Relaxed structures from a DFT study of these cases:
- a 2-atom Ag cluster on α-cristobalite SiO2(101) with 4.9 F per nm²
- a single Ag adatom on α-cristobalite SiO2(101) with 4.9 F per nm²
- a 3-atom Ag cluster on α-cristobalite SiO2(101) with 4.9 F per nm²
- a 4-atom Ag cluster on α-cristobalite SiO2(101) with 4.9 F per nm²
- a 5-atom Ag cluster on α-cristobalite SiO2(101) with 4.9 F per nm²
- a 6-atom Ag cluster on α-cristobalite SiO2(101) with 4.9 F per nm²

They can include metastable forms and reference structures, such as a clean host or a free molecule. Learned potentials proposed many of the starting structures, and made any amorphous part.

A slab (Ag5F8H8O56Si32, net moment 1 μB), relaxed in PBEsol with the first 40 atoms held:
109
Lattice="12.8567 0 0 -2.0524 12.6918 0 0 0 26.7" pbc="T T F"
H 7.08 2.814 2
H 3.353 5.987 2
H -0.375 9.16 2
H 8.755 12.333 2
H 1.73 0.184 2.474
H 10.859 3.357 2.474
H 7.132 6.53 2.474
H 3.405 9.703 2.474
O 5.86 1.102 3.332
O 2.133 4.275 3.332
O 11.262 7.448 3.332
O 7.535 10.621 3.332
Si 6.589 2.542 3.355
Si 2.862 5.715 3.355
Si -0.866 8.888 3.355
Si 8.264 12.061 3.355
Si 2.254 0.294 3.843
O 9.267 0.518 3.774
Si 11.383 3.467 3.843
O 5.539 3.691 3.774
Si 7.656 6.64 3.843
O 1.812 6.864 3.774
Si 3.929 9.813 3.843
O 10.941 10.037 3.774
O 0 2.816 3.898
O 9.129 5.989 3.898
O 5.402 9.162 3.898
O 1.675 12.335 3.898
Si 5.232 0.017 4.345
O 2.383 1.84 4.29
Si 1.505 3.19 4.345
O 11.512 5.013 4.29
Si 10.634 6.363 4.345
O 7.785 8.186 4.29
Si 6.907 9.536 4.345
O 4.058 11.359 4.29
O 7.806 2.578 4.414
O 4.078 5.75 4.414
O 0.351 8.923 4.414
O 9.48 12.096 4.414
Si 9.107 1.718 4.858
O 10.414 2.675 4.883
Si 5.379 4.891 4.858
O 6.687 5.848 4.882
Si 1.652 8.064 4.857
O 2.959 9.021 4.882
Si 10.782 11.237 4.861
O -0.768 12.195 4.882
O 5.265 0.641 5.846
O 1.529 3.815 5.846
O 10.672 6.983 5.844
O 6.933 10.158 5.847
O 8.902 1.132 6.354
O 5.173 4.304 6.354
O 1.446 7.476 6.353
O 10.584 10.656 6.361
Si 4.703 0.376 7.343
Si 0.974 3.55 7.346
O 9.345 5.293 7.349
Si 10.103 6.726 7.338
Si 6.376 9.895 7.345
O 1.894 11.634 7.346
O 0.225 2.112 7.352
O 5.614 8.465 7.359
O 3.659 1.547 7.744
O 9.057 7.901 7.718
O 5.335 11.069 7.747
O -0.073 4.715 7.757
O 10.973 0.614 7.939
Si 9.507 1.294 7.855
O 7.247 3.782 7.935
Si 5.78 4.462 7.854
O 3.517 6.949 7.935
Si 2.051 7.633 7.853
Si -1.676 10.807 7.869
O -0.205 10.134 7.955
O 9.668 2.85 8.279
O 5.939 6.017 8.281
O 2.216 9.188 8.276
O -1.523 12.362 8.298
O 5.908 0.421 8.425
Si 12.481 1.004 8.365
O 2.186 3.6 8.419
Si 8.755 4.178 8.359
O 11.307 6.77 8.421
Si 5.024 7.345 8.363
O 7.584 9.941 8.422
Si 1.308 10.521 8.361
Si 3.494 2.741 8.827
Si -0.239 5.918 8.833
Si 8.891 9.077 8.822
Si 5.17 12.264 8.83
O 8.516 0.535 8.881
O 4.794 3.696 8.88
O 1.063 6.871 8.878
O 10.191 10.028 8.88
F 12.521 1.596 9.832
F 8.793 4.739 9.835
F 5.058 7.902 9.84
F 1.385 11.092 9.834
F 8.668 8.423 10.24
F 3.286 2.144 10.27
F -0.443 5.327 10.28
F 4.971 11.669 10.276
Ag 8.083 11.589 12.305
Ag 10.576 12.502 12.293
Ag -0.247 10.746 12.398
Ag -0.786 8.152 12.547
Ag 10.078 9.875 12.46

A slab (Ag5F8H8O56Si32, net moment 1 μB), relaxed in rev-vdW-DF2 with the first 40 atoms held:
109
Lattice="12.8567 0 0 -2.0524 12.6918 0 0 0 26.7" pbc="T T F"
H 7.08 2.814 2
H 3.353 5.987 2
H -0.375 9.16 2
H 8.755 12.333 2
H 1.73 0.184 2.474
H 10.859 3.357 2.474
H 7.132 6.53 2.474
H 3.405 9.703 2.474
O 5.86 1.102 3.332
O 2.133 4.275 3.332
O 11.262 7.448 3.332
O 7.535 10.621 3.332
Si 6.589 2.542 3.355
Si 2.862 5.715 3.355
Si -0.866 8.888 3.355
Si 8.264 12.061 3.355
Si 2.254 0.294 3.843
O 9.267 0.518 3.774
Si 11.383 3.467 3.843
O 5.539 3.691 3.774
Si 7.656 6.64 3.843
O 1.812 6.864 3.774
Si 3.929 9.813 3.843
O 10.941 10.037 3.774
O 0 2.816 3.898
O 9.129 5.989 3.898
O 5.402 9.162 3.898
O 1.675 12.335 3.898
Si 5.232 0.017 4.345
O 2.383 1.84 4.29
Si 1.505 3.19 4.345
O 11.512 5.013 4.29
Si 10.634 6.363 4.345
O 7.785 8.186 4.29
Si 6.907 9.536 4.345
O 4.058 11.359 4.29
O 7.806 2.578 4.414
O 4.078 5.75 4.414
O 0.351 8.923 4.414
O 9.48 12.096 4.414
Si 9.105 1.715 4.864
O 10.416 2.674 4.893
Si 5.377 4.888 4.864
O 6.688 5.847 4.892
Si 1.65 8.061 4.864
O 2.961 9.02 4.892
Si 10.78 11.234 4.868
O -0.766 12.194 4.891
O 5.265 0.656 5.843
O 1.533 3.83 5.844
O 10.674 6.992 5.844
O 6.93 10.169 5.846
O 8.886 1.114 6.357
O 5.161 4.286 6.356
O 1.431 7.457 6.355
O 10.578 10.642 6.367
Si 4.68 0.37 7.33
O 0.211 2.092 7.299
Si 0.95 3.543 7.332
O 9.331 5.276 7.321
Si 10.081 6.719 7.329
O 5.605 8.446 7.329
Si 6.351 9.891 7.337
O 1.886 11.613 7.298
O 3.616 1.528 7.734
O -0.112 4.702 7.743
O 9.021 7.891 7.698
O 5.293 11.055 7.741
O 10.964 0.583 7.936
Si 9.495 1.269 7.86
O 7.238 3.75 7.939
Si 5.768 4.436 7.861
O 3.51 6.918 7.935
Si 2.042 7.607 7.858
Si -1.684 10.788 7.881
O -0.209 10.114 7.973
Si 12.477 0.996 8.339
O 9.669 2.83 8.278
Si 8.752 4.162 8.347
O 5.939 5.997 8.282
Si 5.022 7.328 8.35
O 2.217 9.168 8.273
Si 1.316 10.509 8.341
O -1.525 12.35 8.308
O 5.874 0.415 8.43
O 2.148 3.585 8.427
O 11.276 6.763 8.43
O 7.554 9.939 8.427
Si 3.46 2.721 8.829
Si -0.27 5.901 8.833
Si 8.86 9.063 8.816
Si 5.137 12.249 8.833
O 8.494 0.512 8.884
O 4.769 3.671 8.88
O 1.043 6.846 8.88
O 10.171 10.005 8.883
F 12.525 1.645 9.789
F 8.799 4.748 9.819
F 5.061 7.913 9.823
F 1.427 11.124 9.801
F 8.63 8.385 10.227
F 3.251 2.107 10.27
F -0.474 5.29 10.278
F 4.934 11.642 10.279
Ag 8.063 11.687 12.079
Ag 10.597 12.619 12.246
Ag -0.736 8.183 12.288
Ag 10.092 9.944 12.333
Ag -0.188 10.829 12.312

A slab (Ag5F8H8O56Si32, net moment 1 μB), relaxed in PBEsol with the first 40 atoms held:
109
Lattice="12.8567 0 0 -2.0524 12.6918 0 0 0 26.7" pbc="T T F"
H 7.08 2.814 2
H 3.353 5.987 2
H -0.375 9.16 2
H 8.755 12.333 2
H 1.73 0.184 2.474
H 10.859 3.357 2.474
H 7.132 6.53 2.474
H 3.405 9.703 2.474
O 5.86 1.102 3.332
O 2.133 4.275 3.332
O 11.262 7.448 3.332
O 7.535 10.621 3.332
Si 6.589 2.542 3.355
Si 2.862 5.715 3.355
Si -0.866 8.888 3.355
Si 8.264 12.061 3.355
Si 2.254 0.294 3.843
O 9.267 0.518 3.774
Si 11.383 3.467 3.843
O 5.539 3.691 3.774
Si 7.656 6.64 3.843
O 1.812 6.864 3.774
Si 3.929 9.813 3.843
O 10.941 10.037 3.774
O 0 2.816 3.898
O 9.129 5.989 3.898
O 5.402 9.162 3.898
O 1.675 12.335 3.898
Si 5.232 0.017 4.345
O 2.383 1.84 4.29
Si 1.505 3.19 4.345
O 11.512 5.013 4.29
Si 10.634 6.363 4.345
O 7.785 8.186 4.29
Si 6.907 9.536 4.345
O 4.058 11.359 4.29
O 7.806 2.578 4.414
O 4.078 5.75 4.414
O 0.351 8.923 4.414
O 9.48 12.096 4.414
Si 9.108 1.718 4.862
O 10.415 2.675 4.881
Si 5.379 4.891 4.857
O 6.686 5.848 4.883
Si 1.652 8.064 4.858
O 2.959 9.021 4.882
Si 10.78 11.236 4.857
O -0.768 12.194 4.882
O 5.259 0.636 5.849
O 1.538 3.817 5.844
O 10.665 6.99 5.845
O 6.94 10.155 5.846
O 8.915 1.137 6.363
O 5.169 4.305 6.353
O 1.444 7.477 6.354
O 10.57 10.647 6.352
Si 4.702 0.372 7.348
O 0.211 2.114 7.329
Si 0.966 3.548 7.335
O 9.336 5.294 7.335
Si 10.097 6.725 7.339
Si 6.374 9.908 7.343
O 5.606 8.48 7.366
O 1.887 11.634 7.36
O 3.657 1.547 7.746
O -0.078 4.717 7.737
O 9.059 7.901 7.741
O 5.341 11.093 7.724
Si 9.504 1.302 7.873
O 7.24 3.788 7.937
Si 5.777 4.472 7.852
O 3.513 6.954 7.94
Si 2.046 7.633 7.856
O -0.214 10.121 7.933
Si -1.68 10.805 7.851
O 10.972 0.623 7.975
O 9.662 2.861 8.288
O 5.938 6.028 8.272
O 2.204 9.187 8.289
O -1.513 12.362 8.27
O 5.902 0.421 8.432
Si 12.492 1.004 8.355
O 2.165 3.588 8.425
Si 8.747 4.189 8.361
O 11.302 6.762 8.423
Si 5.021 7.354 8.366
O 7.581 9.949 8.422
Si 1.292 10.517 8.364
Si 3.488 2.749 8.816
Si -0.243 5.909 8.824
Si 8.89 9.091 8.829
Si 5.167 12.264 8.836
O 8.512 0.535 8.89
O 4.775 3.717 8.876
O 1.056 6.866 8.878
O 10.189 10.049 8.881
F 12.596 1.583 9.827
F 8.79 4.792 9.821
F 5.056 7.901 9.846
F 1.321 11.077 9.841
F 3.289 2.158 10.274
F -0.442 5.301 10.265
F 8.684 8.49 10.269
F 4.965 11.613 10.255
Ag 5.734 2.079 11.711
Ag 8.332 2.347 11.969
Ag 10.946 2.517 12.169
Ag 6.999 0.625 13.533
Ag 9.655 0.9 13.811

A slab (Ag5F8H8O56Si32, net moment 1 μB), relaxed in rev-vdW-DF2 with the first 40 atoms held:
109
Lattice="12.8567 0 0 -2.0524 12.6918 0 0 0 26.7" pbc="T T F"
H 7.08 2.814 2
H 3.353 5.987 2
H -0.375 9.16 2
H 8.755 12.333 2
H 1.73 0.184 2.474
H 10.859 3.357 2.474
H 7.132 6.53 2.474
H 3.405 9.703 2.474
O 5.86 1.102 3.332
O 2.133 4.275 3.332
O 11.262 7.448 3.332
O 7.535 10.621 3.332
Si 6.589 2.542 3.355
Si 2.862 5.715 3.355
Si -0.866 8.888 3.355
Si 8.264 12.061 3.355
Si 2.254 0.294 3.843
O 9.267 0.518 3.774
Si 11.383 3.467 3.843
O 5.539 3.691 3.774
Si 7.656 6.64 3.843
O 1.812 6.864 3.774
Si 3.929 9.813 3.843
O 10.941 10.037 3.774
O 0 2.816 3.898
O 9.129 5.989 3.898
O 5.402 9.162 3.898
O 1.675 12.335 3.898
Si 5.232 0.017 4.345
O 2.383 1.84 4.29
Si 1.505 3.19 4.345
O 11.512 5.013 4.29
Si 10.634 6.363 4.345
O 7.785 8.186 4.29
Si 6.907 9.536 4.345
O 4.058 11.359 4.29
O 7.806 2.578 4.414
O 4.078 5.75 4.414
O 0.351 8.923 4.414
O 9.48 12.096 4.414
Si 9.106 1.714 4.869
O 10.416 2.675 4.891
Si 5.377 4.888 4.864
O 6.688 5.847 4.892
Si 1.65 8.061 4.864
O 2.961 9.02 4.892
Si 10.779 11.233 4.863
O -0.767 12.193 4.892
O 5.259 0.648 5.848
O 1.536 3.835 5.84
O 10.665 7.002 5.844
O 6.94 10.166 5.846
O 8.909 1.12 6.368
O 5.158 4.287 6.356
O 1.434 7.46 6.356
O 10.56 10.623 6.351
Si 4.682 0.371 7.34
O 0.2 2.101 7.29
Si 0.942 3.549 7.322
O 9.323 5.281 7.302
Si 10.075 6.723 7.331
O 5.601 8.463 7.34
Si 6.355 9.905 7.337
O 1.881 11.618 7.331
O 3.619 1.536 7.736
O -0.12 4.707 7.728
O 9.023 7.892 7.734
O 5.306 11.082 7.717
Si 9.5 1.282 7.881
O 7.234 3.755 7.939
Si 5.768 4.446 7.859
O 3.511 6.924 7.94
Si 2.041 7.609 7.86
O -0.215 10.089 7.931
Si -1.683 10.779 7.851
O 10.972 0.599 7.986
Si 12.502 0.991 8.333
O 9.666 2.848 8.289
Si 8.745 4.177 8.344
O 5.942 6.008 8.274
O 2.212 9.169 8.285
Si 1.295 10.501 8.349
O -1.503 12.345 8.25
O 5.875 0.421 8.439
O 2.137 3.591 8.423
O 11.271 6.759 8.432
Si 5.023 7.338 8.353
O 7.555 9.95 8.431
Si 3.454 2.737 8.816
Si -0.272 5.898 8.825
Si 8.865 9.083 8.832
Si 5.141 12.254 8.837
O 8.497 0.518 8.894
O 4.756 3.693 8.88
O 1.039 6.845 8.878
O 10.176 10.032 8.883
F -0.221 1.589 9.8
F 8.794 4.809 9.798
F 5.063 7.909 9.831
F 1.33 11.086 9.822
F 3.238 2.132 10.269
F -0.471 5.276 10.267
F 8.658 8.467 10.271
F 4.936 11.591 10.255
Ag 5.74 2.118 11.771
Ag 8.387 2.374 11.959
Ag 11.043 2.61 12.149
Ag 7.081 0.501 13.47
Ag 9.803 0.766 13.67

A slab (Ag6F8H8O56Si32), relaxed in r2SCAN+rVV10 with the first 40 atoms held:
110
Lattice="12.8567 0 0 -2.0524 12.6918 0 0 0 26.7" pbc="T T F"
H 7.08 2.814 2
H 3.353 5.987 2
H -0.375 9.16 2
H 8.755 12.333 2
H 1.73 0.184 2.474
H 10.859 3.357 2.474
H 7.132 6.53 2.474
H 3.405 9.703 2.474
O 5.86 1.102 3.332
O 2.133 4.275 3.332
O 11.262 7.448 3.332
O 7.535 10.621 3.332
Si 6.589 2.542 3.355
Si 2.862 5.715 3.355
Si -0.866 8.888 3.355
Si 8.264 12.061 3.355
Si 2.254 0.294 3.843
O 9.267 0.518 3.774
Si 11.383 3.467 3.843
O 5.539 3.691 3.774
Si 7.656 6.64 3.843
O 1.812 6.864 3.774
Si 3.929 9.813 3.843
O 10.941 10.037 3.774
O 0 2.816 3.898
O 9.129 5.989 3.898
O 5.402 9.162 3.898
O 1.675 12.335 3.898
Si 5.232 0.017 4.345
O 2.383 1.84 4.29
Si 1.505 3.19 4.345
O 11.512 5.013 4.29
Si 10.634 6.363 4.345
O 7.785 8.186 4.29
Si 6.907 9.536 4.345
O 4.058 11.359 4.29
O 7.806 2.578 4.414
O 4.078 5.75 4.414
O 0.351 8.923 4.414
O 9.48 12.096 4.414
Si 9.104 1.719 4.846
Si 5.376 4.891 4.845
Si 1.65 8.064 4.849
Si 10.778 11.238 4.846
O 10.408 2.674 4.866
O 6.68 5.846 4.867
O 2.954 9.018 4.865
O -0.775 12.192 4.866
O 5.273 0.671 5.823
O 1.531 3.812 5.836
O 10.661 6.991 5.835
O 6.935 10.162 5.835
O 8.904 1.123 6.331
O 5.168 4.292 6.328
O 1.46 7.471 6.337
O 10.566 10.648 6.331
O 1.903 11.611 7.202
Si 4.69 0.358 7.295
O 0.21 2.116 7.327
Si 0.968 3.544 7.324
O 9.349 5.279 7.308
Si 10.099 6.711 7.32
O 5.638 8.444 7.315
Si 6.372 9.884 7.32
O 3.639 1.504 7.729
O -0.065 4.714 7.726
O 9.055 7.872 7.731
O 5.323 11.036 7.729
Si 9.497 1.274 7.828
Si 5.772 4.434 7.82
Si 2.051 7.638 7.836
Si -1.679 10.802 7.822
O 10.966 0.612 7.919
O 7.245 3.778 7.892
O 3.522 6.979 7.935
O -0.21 10.141 7.872
O 9.645 2.829 8.244
O 5.918 5.988 8.239
O 2.191 9.198 8.227
Si 1.303 10.537 8.249
O -1.533 12.356 8.235
Si 12.478 0.994 8.322
Si 8.752 4.163 8.305
Si 5.042 7.332 8.316
O 5.883 0.374 8.383
O 2.182 3.568 8.387
O 11.303 6.74 8.392
O 7.579 9.922 8.389
O 8.493 0.507 8.826
Si 3.485 2.711 8.79
O 4.789 3.653 8.825
Si -0.235 5.908 8.803
O 1.065 6.851 8.835
Si 8.891 9.08 8.788
O 10.18 10.035 8.826
Si 5.15 12.24 8.792
F 1.378 11.232 9.655
F 12.53 1.558 9.789
F 8.79 4.743 9.767
F 5.143 7.898 9.786
F 3.28 2.132 10.234
F -0.441 5.28 10.226
F 8.67 8.48 10.226
F 4.962 11.649 10.233
Ag 11.217 7.987 11.429
Ag 0.949 8.423 11.735
Ag 3.518 9.033 11.86
Ag -0.878 10.445 12.051
Ag 2.059 0.203 12.487
Ag 1.781 10.916 12.54

A slab (Ag6F8H8O56Si32), relaxed in r2SCAN+rVV10 with the first 40 atoms held:
110
Lattice="12.8567 0 0 -2.0524 12.6918 0 0 0 26.7" pbc="T T F"
H 7.08 2.814 2
H 3.353 5.987 2
H -0.375 9.16 2
H 8.755 12.333 2
H 1.73 0.184 2.474
H 10.859 3.357 2.474
H 7.132 6.53 2.474
H 3.405 9.703 2.474
O 5.86 1.102 3.332
O 2.133 4.275 3.332
O 11.262 7.448 3.332
O 7.535 10.621 3.332
Si 6.589 2.542 3.355
Si 2.862 5.715 3.355
Si -0.866 8.888 3.355
Si 8.264 12.061 3.355
Si 2.254 0.294 3.843
O 9.267 0.518 3.774
Si 11.383 3.467 3.843
O 5.539 3.691 3.774
Si 7.656 6.64 3.843
O 1.812 6.864 3.774
Si 3.929 9.813 3.843
O 10.941 10.037 3.774
O 0 2.816 3.898
O 9.129 5.989 3.898
O 5.402 9.162 3.898
O 1.675 12.335 3.898
Si 5.232 0.017 4.345
O 2.383 1.84 4.29
Si 1.505 3.19 4.345
O 11.512 5.013 4.29
Si 10.634 6.363 4.345
O 7.785 8.186 4.29
Si 6.907 9.536 4.345
O 4.058 11.359 4.29
O 7.806 2.578 4.414
O 4.078 5.75 4.414
O 0.351 8.923 4.414
O 9.48 12.096 4.414
Si 9.104 1.719 4.846
Si 5.377 4.892 4.845
Si 1.649 8.064 4.847
Si 10.778 11.237 4.846
O 10.409 2.672 4.866
O 6.679 5.847 4.866
O 2.953 9.02 4.866
O -0.774 12.192 4.866
O 5.259 0.645 5.834
O 1.532 3.815 5.835
O 10.678 7.017 5.823
O 6.931 10.158 5.837
O 8.903 1.125 6.332
O 5.175 4.297 6.331
O 1.452 7.468 6.332
O 10.572 10.646 6.332
O 9.37 5.265 7.212
Si 4.704 0.368 7.323
O 0.249 2.096 7.327
Si 0.977 3.538 7.324
Si 10.1 6.706 7.296
O 5.612 8.465 7.333
Si 6.375 9.889 7.327
O 1.91 11.624 7.322
O 3.655 1.524 7.732
O -0.073 4.689 7.734
O 9.047 7.851 7.724
O 5.341 11.059 7.734
Si 9.517 1.289 7.819
Si 5.793 4.458 7.817
Si 2.045 7.619 7.83
Si -1.679 10.786 7.825
O 10.983 0.623 7.896
O 7.264 3.803 7.879
O 3.515 6.958 7.92
O -0.205 10.132 7.888
O 9.663 2.845 8.22
O 5.927 6.012 8.228
O 2.193 9.174 8.244
Si 12.491 0.988 8.322
Si 8.779 4.188 8.261
Si 5.026 7.338 8.323
Si 1.301 10.509 8.312
O -1.538 12.336 8.257
O 5.918 0.412 8.385
O 2.193 3.585 8.385
O 11.295 6.727 8.381
O 7.59 9.912 8.388
O 8.534 0.507 8.833
Si 3.495 2.732 8.789
O 4.801 3.675 8.822
Si -0.247 5.895 8.795
O 1.045 6.851 8.83
Si 8.893 9.055 8.791
O 10.197 9.995 8.826
Si 5.171 12.26 8.799
F 8.88 4.868 9.671
F 12.531 1.561 9.786
F 5.084 7.892 9.795
F 1.332 11.077 9.776
F 3.304 2.156 10.235
F -0.445 5.305 10.234
F 8.688 8.463 10.229
F 4.978 11.664 10.235
Ag 8.385 1.778 11.341
Ag 6.1 3.362 11.262
Ag 6.827 5.924 12.048
Ag 10.492 3.377 12.177
Ag 9.521 5.916 12.721
Ag 8.011 3.765 13.047

A slab (Ag6F8H8O56Si32), relaxed in r2SCAN+rVV10 with the first 40 atoms held:
110
Lattice="12.8567 0 0 -2.0524 12.6918 0 0 0 26.7" pbc="T T F"
H 7.08 2.814 2
H 3.353 5.987 2
H -0.375 9.16 2
H 8.755 12.333 2
H 1.73 0.184 2.474
H 10.859 3.357 2.474
H 7.132 6.53 2.474
H 3.405 9.703 2.474
O 5.86 1.102 3.332
O 2.133 4.275 3.332
O 11.262 7.448 3.332
O 7.535 10.621 3.332
Si 6.589 2.542 3.355
Si 2.862 5.715 3.355
Si -0.866 8.888 3.355
Si 8.264 12.061 3.355
Si 2.254 0.294 3.843
O 9.267 0.518 3.774
Si 11.383 3.467 3.843
O 5.539 3.691 3.774
Si 7.656 6.64 3.843
O 1.812 6.864 3.774
Si 3.929 9.813 3.843
O 10.941 10.037 3.774
O 0 2.816 3.898
O 9.129 5.989 3.898
O 5.402 9.162 3.898
O 1.675 12.335 3.898
Si 5.232 0.017 4.345
O 2.383 1.84 4.29
Si 1.505 3.19 4.345
O 11.512 5.013 4.29
Si 10.634 6.363 4.345
O 7.785 8.186 4.29
Si 6.907 9.536 4.345
O 4.058 11.359 4.29
O 7.806 2.578 4.414
O 4.078 5.75 4.414
O 0.351 8.923 4.414
O 9.48 12.096 4.414
Si 9.104 1.719 4.846
Si 5.376 4.892 4.845
Si 1.649 8.064 4.847
Si 10.778 11.237 4.846
O 10.409 2.672 4.867
O 6.679 5.847 4.866
O 2.953 9.02 4.866
O -0.774 12.192 4.867
O 5.261 0.644 5.835
O 1.533 3.814 5.836
O 10.68 7.017 5.823
O 6.931 10.156 5.838
O 8.901 1.126 6.332
O 5.171 4.296 6.329
O 1.454 7.467 6.333
O 10.572 10.646 6.332
O 9.37 5.262 7.202
Si 4.707 0.364 7.324
O 0.25 2.092 7.324
Si 0.979 3.534 7.324
Si 10.1 6.702 7.295
O 5.613 8.461 7.336
Si 6.375 9.887 7.329
O 1.916 11.619 7.321
O 3.655 1.518 7.734
O -0.074 4.684 7.733
O 9.045 7.847 7.723
O 5.343 11.058 7.737
Si 9.516 1.289 7.82
Si 5.792 4.453 7.815
Si 2.048 7.617 7.83
Si -1.675 10.785 7.825
O 10.983 0.622 7.897
O 7.261 3.795 7.871
O 3.516 6.952 7.922
O -0.202 10.13 7.884
O 9.664 2.846 8.219
O 5.93 6.007 8.227
O 2.197 9.171 8.245
Si 12.491 0.986 8.322
Si 8.775 4.187 8.252
Si 5.027 7.333 8.325
Si 1.303 10.506 8.312
O -1.536 12.335 8.258
O 5.92 0.414 8.386
O 2.193 3.582 8.387
O 11.293 6.72 8.382
O 7.593 9.91 8.387
O 8.534 0.511 8.836
Si 3.496 2.728 8.789
O 4.803 3.669 8.821
Si -0.247 5.891 8.793
O 1.046 6.847 8.828
Si 8.896 9.052 8.789
O 10.201 9.991 8.825
Si 5.174 12.261 8.801
F 8.869 4.872 9.66
F 12.532 1.564 9.784
F 5.088 7.881 9.8
F 1.334 11.078 9.776
F 3.309 2.154 10.237
F -0.442 5.3 10.233
F 8.692 8.462 10.228
F 4.978 11.67 10.24
Ag 6.086 3.324 11.296
Ag 8.406 1.802 11.394
Ag 6.743 5.932 11.982
Ag 10.491 3.476 12.145
Ag 9.459 6.018 12.585
Ag 8.015 3.847 13.032

A slab (Ag6F8H8O56Si32), relaxed in r2SCAN+rVV10 with the first 40 atoms held:
110
Lattice="12.8567 0 0 -2.0524 12.6918 0 0 0 26.7" pbc="T T F"
H 7.08 2.814 2
H 3.353 5.987 2
H -0.375 9.16 2
H 8.755 12.333 2
H 1.73 0.184 2.474
H 10.859 3.357 2.474
H 7.132 6.53 2.474
H 3.405 9.703 2.474
O 5.86 1.102 3.332
O 2.133 4.275 3.332
O 11.262 7.448 3.332
O 7.535 10.621 3.332
Si 6.589 2.542 3.355
Si 2.862 5.715 3.355
Si -0.866 8.888 3.355
Si 8.264 12.061 3.355
Si 2.254 0.294 3.843
O 9.267 0.518 3.774
Si 11.383 3.467 3.843
O 5.539 3.691 3.774
Si 7.656 6.64 3.843
O 1.812 6.864 3.774
Si 3.929 9.813 3.843
O 10.941 10.037 3.774
O 0 2.816 3.898
O 9.129 5.989 3.898
O 5.402 9.162 3.898
O 1.675 12.335 3.898
Si 5.232 0.017 4.345
O 2.383 1.84 4.29
Si 1.505 3.19 4.345
O 11.512 5.013 4.29
Si 10.634 6.363 4.345
O 7.785 8.186 4.29
Si 6.907 9.536 4.345
O 4.058 11.359 4.29
O 7.806 2.578 4.414
O 4.078 5.75 4.414
O 0.351 8.923 4.414
O 9.48 12.096 4.414
Si 9.102 1.719 4.845
Si 5.377 4.893 4.843
Si 1.648 8.064 4.844
O 10.408 2.671 4.867
O 6.68 5.847 4.865
O 2.952 9.019 4.865
Si 10.78 11.237 4.854
O -0.774 12.194 4.863
O 5.259 0.645 5.837
O 1.526 3.822 5.835
O 10.69 6.989 5.828
O 6.928 10.17 5.831
O 8.881 1.131 6.329
O 5.175 4.3 6.328
O 1.441 7.458 6.324
O 10.601 10.66 6.35
Si 4.693 0.364 7.322
O 0.234 2.091 7.294
Si 0.961 3.535 7.32
O 9.351 5.28 7.284
Si 10.095 6.716 7.299
O 5.591 8.463 7.287
Si 6.354 9.888 7.311
O 1.883 11.629 7.299
O 9.044 7.884 7.645
O 3.659 1.531 7.744
O 5.321 11.055 7.726
Si 9.492 1.287 7.817
Si 5.78 4.469 7.818
O -0.086 4.687 7.75
Si 2.039 7.617 7.817
O 10.958 0.622 7.871
O 7.245 3.802 7.903
O 3.506 6.949 7.903
Si -1.693 10.8 7.867
O -0.214 10.162 7.975
O 9.644 2.839 8.233
O 5.923 6.025 8.225
O 2.191 9.173 8.212
Si 12.457 1.006 8.307
Si 8.759 4.178 8.299
Si 5.014 7.349 8.297
Si 1.314 10.516 8.319
O -1.575 12.354 8.296
O 5.894 0.39 8.402
O 2.172 3.571 8.39
O 11.287 6.743 8.387
O 7.557 9.904 8.382
O 8.504 0.52 8.832
Si 3.495 2.75 8.787
O 4.785 3.705 8.825
Si -0.256 5.908 8.797
O 1.046 6.851 8.825
Si 8.864 9.043 8.758
O 10.162 9.984 8.826
Si 5.163 12.252 8.795
F 12.461 1.669 9.736
F 8.818 4.765 9.756
F 5.065 7.933 9.756
F 1.476 11.09 9.775
F 8.611 8.316 10.128
F 3.321 2.187 10.248
F -0.456 5.338 10.247
F 4.992 11.66 10.24
Ag 7.846 11.493 11.644
Ag 2.047 0.47 11.949
Ag -1.077 7.984 11.97
Ag 10.325 12.387 11.963
Ag -0.483 10.566 12.092
Ag 9.781 9.737 12.199
